Relaxed crystal structures

Y3Mg2Pd3 (P63/mcm), relaxed in r2SCAN:
{"group": "P6_3/mcm", "cell": {"a": 8.312, "c": 5.801}, "sites": [["Y", "6g", 0.2632, 0, 0.25], ["Mg", "4d", "1/3", "2/3", 0], ["Pd", "6g", 0.6026, 0, 0.25]]}

Sc3Hf2Pb3 (P63/mcm), relaxed in r2SCAN:
{"group": "P6_3/mcm", "cell": {"a": 8.565, "c": 5.954}, "sites": [["Sc", "6g", 0.241, 0, 0.25], ["Hf", "4d", "1/3", "2/3", 0], ["Pb", "6g", 0.6109, 0, 0.25]]}

Ba2Sr3Bi3 (P63/mcm), relaxed in r2SCAN:
{"group": "P6_3/mcm", "cell": {"a": 9.913, "c": 7.851}, "sites": [["Ba", "4d", "1/3", "2/3", 0], ["Sr", "6g", 0.252, 0, 0.25], ["Bi", "6g", 0.6142, 0, 0.25]]}
